Relaxed surfaces of MgAgGaTe3 (C222)

Miller indices refer to the conventional cell with roughly a = 6.3 Å, b = 18.6 Å, c = 6.3 Å. A slab's termination, or an adsorbate's site, needn't be the most stable one. Unless it was free, the lattice is the bulk crystal's, which may come from another functional.

A (101) slab (10 Ag, 10 Ga, 10 Mg and 30 Te atoms), relaxed in r2SCAN+rVV10:
60
Lattice="8.9966 0 0 0 18.5207 0 0 0 23.5374" pbc="T T F"
Te 8.738 4.497 6.679
Te 8.96 10.735 6.744
Te 8.864 16.82 7.134
Te 4.634 16.95 7.073
Te 4.49 11.11 7.287
Te 4.553 4.748 7.352
Mg 6.767 9.644 7.844
Mg 2.19 9.705 7.803
Ga 6.785 3.495 7.906
Ag 2.022 3.708 7.885
Ag 2.306 15.817 7.893
Ga 6.695 15.731 7.958
Ag 0.008 5.675 9.161
Ag 0.067 11.875 9.229
Mg 0.065 18.371 9.422
Mg 4.451 18.423 9.433
Te 6.779 1.493 9.537
Te 2.216 7.51 9.464
Te 6.764 7.458 9.545
Te 6.813 13.693 9.543
Te 2.234 1.576 9.58
Ga 4.468 6.123 9.577
Ga 4.507 12.375 9.584
Te 2.253 13.727 9.633
Te 4.574 10.759 11.721
Ga 2.307 3.031 11.769
Ag 6.806 3.154 11.769
Te 0.166 4.602 11.772
Te 4.449 4.602 11.765
Mg 2.307 9.1 11.769
Mg 6.806 9.098 11.769
Te 0.041 10.759 11.817
Ga 2.307 15.271 11.769
Ag 6.806 15.355 11.769
Te 0.158 16.835 11.776
Te 4.457 16.835 11.761
Te 2.362 13.727 13.904
Te 6.833 1.493 14
Te 2.381 1.576 13.958
Ga 0.147 6.123 13.961
Te 6.847 7.458 13.992
Ga 0.108 12.375 13.953
Te 6.799 13.693 13.994
Te 2.399 7.51 14.074
Mg 0.164 18.423 14.105
Mg 4.55 18.371 14.115
Ag 4.548 11.875 14.308
Ag 4.607 5.675 14.376
Ga 6.827 3.495 15.631
Ga 6.916 15.731 15.579
Ag 2.309 15.817 15.644
Ag 2.593 3.708 15.652
Mg 6.845 9.644 15.693
Mg 2.425 9.705 15.735
Te 0.062 4.748 16.186
Te 0.125 11.11 16.25
Te 4.748 16.82 16.404
Te 8.978 16.95 16.464
Te 4.651 10.735 16.793
Te 4.874 4.497 16.858

A (021) slab (4 Ag, 4 Ga, 4 Mg and 12 Te atoms), relaxed in r2SCAN+rVV10 with the first 10 atoms held:
24
Lattice="6.2785 0 0 -3.1393 11.2815 0 0 0 24.4213" pbc="T T F"
Ag 0 5.022 10.232
Te 1.631 7.203 10.722
Mg 0 9.441 11.082
Te 4.77 0.398 11.443
Ag 3.139 2.579 11.932
Te 4.709 4.78 12.489
Ga 3.139 6.871 12.871
Te -1.631 9.001 13.306
Mg 0 0 13.727
Te 1.508 2.28 14.147
Te 4.853 1.047 7.234
Te 4.791 5.268 7.813
Ga 3.681 3.023 8.322
Te -1.404 9.874 8.691
Mg 3.644 7.456 8.927
Ga 0.063 0.536 9.29
Te 1.527 2.778 9.714
Ga 0.028 4.428 14.593
Te 1.48 6.626 14.909
Ag 0.371 9.214 15.066
Mg 3.73 2.029 15.816
Te 1.909 11.009 16.201
Ag 3.372 5.519 16.305
Te -0.937 3.986 16.985

A (010) slab (8 Ag, 8 Ga, 8 Mg and 24 Te atoms), relaxed in r2SCAN+rVV10:
48
Lattice="6.2785 0 0 0 12.8871 0 0 0 32.9207" pbc="T T F"
Te 4.266 8.808 7.122
Te 2.013 10.523 7.122
Ga 0 3.222 8.215
Ga 0 9.665 8.792
Ag 3.584 7.004 9.019
Ag 2.695 12.326 9.019
Te 1.591 1.665 10.068
Te 4.687 4.778 10.068
Te 1.387 8.003 10.304
Te 4.891 11.328 10.304
Mg 3.139 3.222 11.78
Mg 3.139 9.665 11.811
Mg 0.173 0.144 11.864
Mg 6.105 6.3 11.864
Te 4.797 1.684 13.444
Te 1.481 4.759 13.444
Te 4.74 8.093 13.47
Te 1.539 11.238 13.47
Ga 0 9.665 14.946
Ag 3.183 0.02 14.952
Ga 0 3.222 14.996
Ag 3.096 6.424 14.952
Te 1.591 1.703 16.464
Te 4.688 4.74 16.464
Te 1.548 8.147 16.457
Te 4.73 11.184 16.457
Ga 3.139 9.665 17.925
Ga 3.139 3.222 17.975
Ag 6.235 6.463 17.969
Ag 0.044 12.867 17.969
Te 4.678 1.649 19.451
Te 1.601 4.794 19.451
Te 4.621 8.128 19.476
Te 1.658 11.203 19.476
Mg 0 3.222 21.109
Mg 2.966 6.587 21.057
Mg 0 9.665 21.141
Mg 3.313 12.743 21.057
Te 1.752 1.559 22.617
Te 4.527 4.884 22.617
Te 1.548 8.109 22.853
Te 4.731 11.222 22.853
Ag 5.834 0.561 23.901
Ag 0.444 5.883 23.901
Ga 3.139 3.222 24.128
Ga 3.139 9.665 24.705
Te 5.152 2.364 25.798
Te 1.126 4.079 25.798

A (101) slab (16 Ag, 16 Ga, 16 Mg and 48 Te atoms), relaxed in r2SCAN+rVV10 with the first 28 atoms held:
96
Lattice="8.9966 0 0 0 18.5207 0 0 0 30.2826" pbc="T T F"
Te 0.132 4.63 11.841
Te 0.042 10.892 11.838
Te 2.383 1.632 13.947
Te 2.292 13.891 13.945
Mg 0.117 0 14.017
Mg 4.615 0 14.017
Ga 0.117 6.129 14.017
Ag 4.615 6.118 14.017
Te 2.297 7.629 14.036
Te 6.933 7.629 13.999
Ga 0.117 12.392 14.017
Ag 4.615 12.402 14.017
Te 6.847 1.632 14.087
Te 6.938 13.891 14.089
Te 0.101 4.63 16.194
Te 0.192 10.892 16.196
Te 4.742 16.889 16.247
Ag 2.424 3.142 16.265
Ga 6.922 3.132 16.265
Te 4.747 4.63 16.337
Mg 2.424 9.26 16.265
Mg 6.922 9.26 16.265
Te 4.657 10.892 16.335
Ag 2.424 15.379 16.265
Ga 6.922 15.389 16.265
Te 0.106 16.889 16.284
Te 6.997 1.632 18.444
Te 6.907 13.891 18.442
Te 8.735 4.623 6.744
Te 8.939 10.816 6.764
Te 8.846 16.874 7.085
Te 4.613 17.021 7.067
Te 4.551 4.851 7.315
Te 4.469 11.193 7.263
Mg 2.175 9.777 7.796
Ga 6.768 3.596 7.92
Ag 2.037 3.811 7.901
Mg 6.743 9.724 7.859
Ga 6.68 15.806 7.948
Ag 2.281 15.884 7.883
Ag 0.055 11.987 9.235
Ag 0.002 5.763 9.252
Mg 0.065 18.476 9.341
Mg 4.437 18.483 9.435
Te 6.764 1.562 9.52
Te 2.204 7.601 9.489
Te 6.792 13.775 9.547
Te 2.238 1.666 9.585
Ga 4.455 6.213 9.55
Te 6.749 7.555 9.587
Ga 4.487 12.456 9.56
Te 2.239 13.819 9.657
Te 4.463 4.649 11.693
Te 4.564 10.863 11.696
Te 0.139 16.958 11.701
Ga 2.302 3.122 11.782
Ag 6.788 3.163 11.786
Mg 2.282 9.237 11.772
Mg 6.818 9.248 11.784
Ga 2.271 15.392 11.78
Ag 6.836 15.42 11.78
Te 4.471 16.882 11.759
Ga 4.769 6.131 18.503
Ag 0.203 6.159 18.502
Te 2.568 7.622 18.523
Ag 0.252 12.424 18.496
Ga 4.737 12.382 18.5
Mg 0.221 18.508 18.498
Mg 4.757 18.497 18.51
Te 2.475 1.603 18.586
Te 6.9 7.698 18.582
Te 2.576 13.91 18.589
Te 4.8 4.559 20.626
Ga 2.552 3.196 20.722
Te 0.248 4.515 20.736
Te 4.801 10.926 20.697
Ga 2.584 15.473 20.733
Te 0.29 16.816 20.695
Mg 2.602 9.222 20.847
Te 0.275 10.822 20.763
Te 4.835 16.861 20.793
Mg 6.974 9.215 20.942
Ag 6.984 2.726 21.047
Ag 7.037 15.024 21.03
Ga 0.359 6.546 22.335
Mg 0.296 0.463 22.424
Ag 4.758 6.624 22.399
Ga 0.271 12.856 22.362
Ag 5.002 13.072 22.381
Mg 4.864 0.517 22.486
Te 2.57 1.933 23.02
Te 2.489 14.112 22.967
Te 7.189 7.613 23.197
Te 2.426 7.761 23.216
Te 7.097 1.556 23.519
Te 7.3 13.884 23.539
